Relaxed structures from a DFT study of Be on In's site at the In core of the 30° Shockley partial in InP (F-43m)

They can include metastable forms and reference structures, such as a clean host or a free molecule. Learned potentials proposed many of the starting structures, and made any amorphous part.

The defect in the dipole's cell (BeIn287P288, charge -1), relaxed in r2SCAN:
576
Lattice="22.3452 -20.4671 0.9988 21.172 20.4671 -0.9253 0 0 16.707" pbc="T T T"
P 13.004 9.792 -0.402
P 27.515 9.776 -0.251
In 15.427 10.648 -0.283
In 29.916 10.628 -0.343
P 15.452 13.218 -0.271
P 17.896 6.388 -0.224
P 25.146 6.372 -0.187
In 20.313 7.227 -0.186
In 27.548 7.224 -0.242
P 20.284 9.784 -0.206
In 22.697 10.628 -0.199
P 22.697 13.185 -0.164
In 25.104 14.034 -0.197
In 17.881 14.052 -0.183
P 22.816 2.966 -0.099
In 17.971 3.835 -0.148
In 25.217 3.818 -0.119
P 17.949 16.613 -0.099
P 25.127 16.589 -0.116
In 20.375 17.474 -0.068
In 15.863 0.439 0.041
In 22.959 0.413 0.032
P 13.524 -0.483 0.145
In 20.708 -2.985 0.174
In 28.003 -2.981 0.247
In 13.551 -3.037 0.296
P 30.529 -7.226 0.397
P 32.978 -3.741 0.383
In 11.179 -6.569 0.485
In 32.946 -6.323 0.49
P 11.228 -4.055 0.496
P 8.742 -7.297 0.62
In 6.347 -3.011 0.74
In 35.412 -2.923 0.844
P 6.385 -0.448 0.872
In 4.051 0.466 0.987
P 42.899 -0.43 1.074
In 40.492 0.429 1.116
P 35.594 -0.386 1.244
P 4.402 3 1.241
In 6.858 3.829 1.306
P 6.92 6.388 1.419
In 35.916 3.888 1.511
P 9.971 -0.64 1.642
P 35.968 6.437 1.556
In 9.36 7.204 1.619
P 11.892 2.919 1.721
P 33.513 3.12 1.689
In 31.155 7.263 1.696
P 31.139 9.811 1.727
In 11.793 10.671 1.668
In 14.303 3.822 1.85
P 14.244 6.381 1.767
P 28.766 6.384 1.837
P 16.649 9.794 1.816
In 26.312 10.627 1.845
In 28.828 3.827 1.91
P 21.528 6.377 1.91
In 16.666 7.232 1.851
In 23.938 7.223 1.903
P 23.905 9.779 1.888
In 19.07 10.636 1.878
P 19.085 13.197 1.908
P 26.305 13.182 1.878
In 21.502 14.047 1.931
P 31.257 -0.457 2.017
P 19.191 2.976 1.963
P 26.434 2.968 1.972
In 21.601 3.821 1.98
P 21.558 16.606 2.017
In 23.972 17.469 1.996
P 24.196 -0.441 2.121
In 12.244 0.409 2.148
In 19.361 0.426 2.142
In 26.596 0.416 2.09
In 21.922 -16.622 2.239
P 16.96 -0.428 2.19
P 19.51 -17.484 2.281
P 21.999 -14.064 2.33
In 24.418 -13.214 2.338
In 21.999 -6.392 2.341
P 21.935 -3.836 2.267
In 17.108 -2.981 2.301
In 24.348 -2.993 2.276
In 33.5 0.655 2.327
In 17.199 -13.19 2.395
P 24.442 -10.654 2.371
P 17.203 -10.638 2.424
In 19.612 -9.792 2.374
In 26.865 -9.811 2.418
P 26.856 -7.25 2.388
P 19.587 -7.237 2.358
In 14.756 -6.406 2.447
P 14.714 -3.851 2.409
P 29.233 -3.842 2.367
In 31.651 -2.959 2.406
In 29.277 -6.401 2.466
In 9.963 -3.104 2.481
P 31.725 -10.685 2.562
In 12.377 -9.82 2.565
P 12.36 -7.272 2.609
P 34.161 -7.217 2.604
In 7.536 -6.443 2.716
In 36.594 -6.399 2.82
P 7.559 -3.892 2.779
In 7.815 0.424 2.807
P 36.657 -3.837 2.906
In 39.102 -3.009 3.006
P 2.951 -0.438 3.089
In 0.559 0.435 3.133
P 39.357 -0.458 3.219
In 36.974 0.384 3.304
P 8.13 2.924 3.378
P 37.095 2.963 3.558
P 10.582 6.306 3.729
In 34.777 7.275 3.66
In 10.59 3.719 3.75
In 32.381 3.986 3.81
P 32.351 6.511 3.8
In 12.998 7.209 3.837
P 13.004 9.785 3.774
In 29.931 10.647 3.828
In 27.559 7.236 3.927
P 27.528 9.79 3.923
In 15.429 10.633 3.9
P 15.455 13.197 3.918
P 15.53 2.97 3.976
P 30.042 2.967 3.985
In 17.955 3.82 4.034
P 17.887 6.38 3.954
P 25.157 6.377 3.988
In 20.306 7.225 3.992
P 20.283 9.785 3.97
In 22.698 10.636 3.978
P 22.709 13.196 4.012
In 17.879 14.038 4.004
In 25.121 14.052 3.98
P 22.826 2.969 4.076
In 25.225 3.821 4.053
P 17.943 16.598 4.098
P 25.182 16.614 4.06
In 20.364 17.461 4.119
P 27.746 -0.453 4.224
P 20.601 -0.435 4.219
In 15.667 0.424 4.24
In 22.997 0.419 4.206
In 30.131 0.391 4.152
P 23.119 -17.476 4.323
In 25.544 -16.616 4.334
In 18.314 -16.623 4.382
P 25.624 -14.058 4.431
In 20.799 -13.207 4.425
P 23.209 -7.243 4.437
In 18.383 -6.392 4.45
P 18.325 -3.839 4.383
P 25.567 -3.848 4.385
In 20.727 -2.987 4.351
In 27.984 -2.999 4.427
P 13.227 -0.437 4.37
P 18.39 -14.063 4.467
In 28.052 -13.214 4.5
P 20.813 -10.648 4.461
P 28.089 -10.649 4.517
In 16.006 -9.795 4.524
In 23.229 -9.801 4.456
P 15.981 -7.246 4.519
In 25.628 -6.405 4.465
In 13.481 -2.986 4.475
P 13.606 -10.652 4.621
In 30.518 -9.802 4.631
P 30.532 -7.225 4.571
P 32.989 -3.73 4.551
In 11.116 -6.359 4.67
In 32.95 -6.319 4.663
P 11.062 -3.77 4.69
P 8.737 -7.268 4.795
In 6.43 -3.005 4.91
In 35.455 -2.977 5.005
P 6.718 -0.444 5
In 4.27 0.424 5.134
In 33.598 0.657 5.133
P 42.884 -0.446 5.279
In 40.505 0.433 5.342
P 35.844 -0.47 5.445
P 4.433 2.979 5.408
In 6.877 3.811 5.462
P 6.929 6.375 5.584
In 35.959 3.909 5.66
P 35.985 6.452 5.734
In 9.362 7.201 5.787
In 11.792 10.667 5.842
P 11.841 2.882 5.927
P 33.576 3.106 5.873
P 14.23 6.359 5.948
In 31.142 7.298 5.903
P 31.134 9.837 5.916
In 14.272 3.792 6.039
In 28.822 3.833 6.048
P 28.763 6.39 6.013
In 16.654 7.22 6.031
P 16.645 9.784 6.001
In 26.311 10.622 6.019
P 19.196 2.976 6.135
P 21.529 6.377 6.084
In 23.939 7.221 6.074
P 23.904 9.777 6.062
In 19.067 10.629 6.057
P 19.088 13.191 6.092
P 26.299 13.174 6.059
In 21.504 14.045 6.107
P 31.493 -0.373 6.241
P 26.431 2.969 6.151
In 21.606 3.821 6.154
P 21.564 16.605 6.194
In 23.976 17.477 6.16
P 16.98 -0.435 6.288
P 24.177 -0.443 6.325
In 19.376 0.426 6.281
In 26.567 0.418 6.304
In 21.924 -16.614 6.42
P 19.512 -17.478 6.458
P 22 -14.057 6.508
In 24.417 -13.2 6.517
P 24.446 -10.642 6.547
P 19.587 -7.234 6.544
In 21.999 -6.391 6.523
P 14.715 -3.856 6.536
P 21.933 -3.836 6.455
P 29.262 -3.818 6.536
In 17.107 -2.986 6.458
In 24.345 -2.996 6.46
In 17.217 -13.182 6.568
P 17.208 -10.631 6.609
In 19.617 -9.788 6.555
In 26.87 -9.8 6.597
P 26.867 -7.237 6.564
In 14.763 -6.408 6.604
In 29.291 -6.385 6.638
In 31.679 -2.912 6.573
In 12.098 0.396 6.565
P 31.725 -10.688 6.738
In 12.379 -9.819 6.7
P 12.363 -7.273 6.698
P 34.159 -7.222 6.779
In 7.532 -6.462 6.908
In 9.927 -3.1 6.918
In 36.596 -6.419 7.008
P 7.529 -3.914 6.999
P 36.656 -3.858 7.1
In 39.095 -3.007 7.197
P 2.981 -0.427 7.194
In 7.674 0.443 7.231
In 0.582 0.435 7.285
P 39.348 -0.454 7.441
In 36.988 0.461 7.515
P 8.085 2.962 7.578
P 9.927 -0.631 7.748
P 37.117 3.009 7.734
In 34.773 7.298 7.829
In 10.559 3.74 7.942
In 32.365 3.932 7.945
P 10.572 6.322 7.908
P 32.365 6.47 7.973
In 12.994 7.214 8.013
P 13.003 9.79 7.951
In 29.917 10.627 8.025
P 15.559 2.973 8.149
P 17.895 6.389 8.13
In 27.55 7.224 8.107
P 20.283 9.784 8.148
P 27.516 9.776 8.102
In 15.429 10.638 8.083
P 15.454 13.206 8.113
P 30.017 3.004 8.157
In 17.97 3.835 8.205
In 25.219 3.819 8.232
P 25.148 6.373 8.167
In 20.312 7.228 8.166
In 22.696 10.628 8.153
P 22.697 13.185 8.19
In 17.882 14.044 8.184
In 25.104 14.034 8.156
P 25.128 16.589 8.239
In 30.197 0.459 8.279
P 22.818 2.967 8.256
P 17.949 16.606 8.284
In 20.377 17.47 8.301
P 20.558 -0.429 8.407
P 27.821 -0.439 8.39
In 15.861 0.44 8.394
In 22.967 0.415 8.402
P 23.127 -17.476 8.498
In 25.554 -16.618 8.497
In 20.711 -2.981 8.531
P 13.522 -0.483 8.497
In 18.35 -16.61 8.569
P 18.4 -14.053 8.647
P 25.627 -14.06 8.599
In 20.809 -13.2 8.606
P 20.823 -10.643 8.639
In 23.237 -9.795 8.636
P 23.221 -7.237 8.615
In 18.37 -6.385 8.629
In 25.639 -6.395 8.641
P 18.304 -3.829 8.563
P 25.585 -3.836 8.561
In 13.55 -3.036 8.649
In 28.005 -2.993 8.598
In 28.058 -13.226 8.668
P 28.089 -10.658 8.692
In 15.993 -9.787 8.701
P 15.961 -7.234 8.699
P 30.525 -7.231 8.748
P 32.966 -3.75 8.724
P 13.58 -10.62 8.798
In 30.516 -9.808 8.808
In 11.179 -6.568 8.84
In 32.944 -6.34 8.842
P 11.227 -4.054 8.85
P 8.743 -7.298 8.979
In 6.347 -3.011 9.093
In 35.415 -3.009 9.175
P 6.385 -0.448 9.229
In 4.051 0.466 9.348
P 42.918 -0.436 9.466
In 40.52 0.429 9.547
P 35.726 -0.453 9.559
P 4.4 3.001 9.597
In 6.857 3.829 9.66
In 35.986 3.919 9.841
P 6.919 6.388 9.775
P 35.977 6.456 9.902
P 9.97 -0.64 9.996
In 33.552 0.666 9.953
In 9.359 7.203 9.973
In 11.793 10.668 10.022
P 11.891 2.919 10.074
P 33.566 3.151 10.058
P 14.243 6.381 10.12
In 31.161 7.255 10.09
P 31.142 9.804 10.099
In 14.302 3.822 10.203
In 28.813 3.844 10.246
P 28.765 6.395 10.194
In 16.666 7.23 10.208
P 16.65 9.791 10.18
P 23.904 9.78 10.239
In 19.071 10.633 10.236
In 26.311 10.627 10.197
P 26.306 13.182 10.23
P 19.188 2.976 10.315
P 26.431 2.968 10.327
In 21.598 3.823 10.332
P 21.525 6.378 10.262
In 23.934 7.225 10.253
P 19.089 13.193 10.271
In 21.504 14.043 10.288
P 31.38 -0.429 10.448
P 21.562 16.602 10.38
In 23.974 17.467 10.354
P 16.955 -0.429 10.543
P 24.221 -0.435 10.49
In 12.243 0.409 10.501
In 19.355 0.426 10.496
In 26.628 0.419 10.482
In 21.935 -16.618 10.602
P 21.943 -3.831 10.623
In 24.357 -2.988 10.636
P 19.522 -17.48 10.651
P 22.003 -14.06 10.688
In 17.215 -13.181 10.744
In 24.422 -13.209 10.694
P 24.447 -10.648 10.726
In 19.618 -9.786 10.728
P 19.591 -7.232 10.712
P 26.863 -7.24 10.742
In 22.004 -6.387 10.697
P 29.25 -3.824 10.719
In 17.106 -2.981 10.656
P 17.207 -10.631 10.777
In 26.869 -9.804 10.772
In 14.756 -6.406 10.802
In 29.286 -6.391 10.817
P 14.713 -3.852 10.763
In 9.963 -3.104 10.835
In 31.682 -2.983 10.777
P 31.724 -10.685 10.918
In 12.377 -9.821 10.921
P 12.36 -7.274 10.964
P 34.157 -7.219 10.96
In 7.536 -6.442 11.072
P 7.56 -3.891 11.132
In 36.583 -6.383 11.192
In 7.818 0.426 11.161
P 36.618 -3.81 11.299
In 39.07 -2.999 11.369
P 2.958 -0.44 11.456
In 0.569 0.435 11.515
P 39.237 -0.436 11.603
In 36.855 0.471 11.747
P 8.131 2.926 11.731
P 37.095 3.017 11.928
In 34.777 7.259 12.019
In 10.591 3.721 12.104
P 10.583 6.308 12.083
P 13.004 9.788 12.129
In 32.37 3.876 12.229
P 32.374 6.418 12.165
In 12.999 7.211 12.191
In 29.929 10.65 12.189
P 15.529 2.969 12.329
P 30.004 2.994 12.341
P 17.887 6.376 12.309
P 25.151 6.381 12.34
In 20.305 7.223 12.346
In 27.55 7.242 12.283
P 20.285 9.782 12.325
P 27.525 9.794 12.277
In 15.426 10.643 12.257
In 22.699 10.633 12.332
P 15.45 13.212 12.281
In 25.123 14.05 12.333
P 22.819 2.97 12.427
In 17.954 3.818 12.387
In 25.216 3.827 12.405
P 22.714 13.192 12.366
In 17.877 14.049 12.358
P 25.188 16.611 12.414
P 17.93 16.61 12.452
In 20.356 17.464 12.473
P 20.595 -0.437 12.57
P 27.857 -0.431 12.591
In 15.663 0.424 12.594
In 22.989 0.419 12.556
In 30.251 0.464 12.595
P 23.124 -17.475 12.688
In 18.335 -16.609 12.75
In 25.548 -16.614 12.693
P 18.324 -3.842 12.737
P 25.59 -3.832 12.74
In 20.726 -2.989 12.705
P 13.224 -0.439 12.724
P 18.388 -14.053 12.826
P 25.625 -14.056 12.787
In 20.801 -13.2 12.782
P 20.817 -10.642 12.816
In 23.233 -9.793 12.812
P 23.219 -7.234 12.792
In 18.381 -6.396 12.804
In 25.64 -6.392 12.822
In 13.48 -2.987 12.83
In 28.012 -2.984 12.793
In 28.052 -13.212 12.855
P 28.087 -10.648 12.872
In 16.002 -9.805 12.879
P 15.978 -7.254 12.873
P 30.524 -7.225 12.927
P 32.962 -3.755 12.92
P 13.601 -10.668 12.974
In 30.514 -9.801 12.987
In 11.116 -6.361 13.025
In 32.943 -6.337 13.025
P 11.061 -3.772 13.044
P 8.736 -7.266 13.151
In 6.433 -3.003 13.263
In 35.369 -2.871 13.365
P 6.728 -0.444 13.355
In 4.284 0.426 13.49
P 42.839 -0.441 13.634
P 35.379 -0.295 13.725
In 40.447 0.432 13.706
P 4.439 2.981 13.763
In 6.881 3.814 13.816
P 6.931 6.378 13.937
In 35.889 3.865 14.04
P 35.953 6.413 14.097
In 9.365 7.204 14.141
Be 33.534 0.713 14.196
P 33.56 2.849 14.229
In 11.795 10.672 14.198
P 11.843 2.883 14.281
P 14.231 6.359 14.302
In 31.153 7.271 14.251
P 31.137 9.815 14.262
In 14.274 3.792 14.393
In 28.794 3.851 14.426
P 21.528 6.376 14.438
P 28.758 6.401 14.365
In 16.655 7.219 14.384
In 23.936 7.222 14.43
P 16.647 9.784 14.35
P 23.903 9.776 14.417
In 19.069 10.63 14.409
In 26.309 10.622 14.375
P 19.09 13.191 14.439
P 26.3 13.174 14.413
P 19.194 2.974 14.488
P 26.414 2.967 14.497
In 21.604 3.821 14.507
In 21.506 14.045 14.458
P 21.567 16.604 14.54
In 23.979 17.477 14.509
P 16.975 -0.438 14.64
P 31.679 -0.287 14.622
In 19.37 0.425 14.631
In 26.572 0.414 14.636
P 24.179 -0.444 14.662
P 19.506 -17.48 14.826
In 21.92 -16.612 14.78
P 21.934 -3.839 14.806
In 17.105 -2.989 14.811
In 24.347 -2.996 14.812
P 21.998 -14.054 14.864
In 17.189 -13.207 14.929
In 24.416 -13.195 14.872
P 24.451 -10.636 14.902
In 19.606 -9.798 14.909
P 19.583 -7.242 14.897
P 26.881 -7.221 14.92
In 21.996 -6.395 14.876
P 14.713 -3.861 14.889
P 29.296 -3.781 14.901
In 12.102 0.398 14.921
P 17.196 -10.651 14.964
In 26.875 -9.787 14.952
In 14.761 -6.414 14.958
In 29.307 -6.356 14.998
In 31.718 -2.856 14.951
P 31.727 -10.685 15.091
In 12.377 -9.828 15.055
P 12.362 -7.282 15.051
P 34.158 -7.218 15.137
In 7.53 -6.457 15.261
In 36.578 -6.36 15.348
In 9.928 -3.1 15.272
P 7.53 -3.911 15.353
P 36.612 -3.786 15.437
In 39.064 -2.981 15.539
P 2.981 -0.427 15.539
In 0.582 0.435 15.619
In 7.679 0.445 15.585
P 39.18 -0.419 15.757
In 36.76 0.465 15.83
P 8.088 2.964 15.932
P 9.93 -0.631 16.101
P 37.075 3.003 16.103
In 34.757 7.281 16.196
In 10.562 3.742 16.297
In 32.374 3.856 16.274
P 10.574 6.323 16.262
P 32.364 6.413 16.305
In 12.996 7.216 16.367
P 15.56 2.973 16.503
P 29.997 3.001 16.502
In 30.202 0.458 16.588
P 27.812 -0.434 16.712
P 23.13 -17.477 16.849
In 25.556 -16.616 16.85
P 20.553 -0.432 16.753
In 18.309 -16.618 16.922
P 18.301 -3.834 16.914
P 25.585 -3.837 16.912
P 18.384 -14.061 17.003
P 25.628 -14.058 16.951
In 20.795 -13.205 16.959
In 28.059 -13.224 17.02
P 28.091 -10.656 17.045
P 20.817 -10.648 16.992
In 23.232 -9.798 16.989
P 23.219 -7.24 16.967
In 18.366 -6.39 16.981
In 25.638 -6.395 16.995
In 15.986 -9.796 17.056
P 15.958 -7.242 17.052
P 13.575 -10.634 17.152
In 30.517 -9.803 17.16
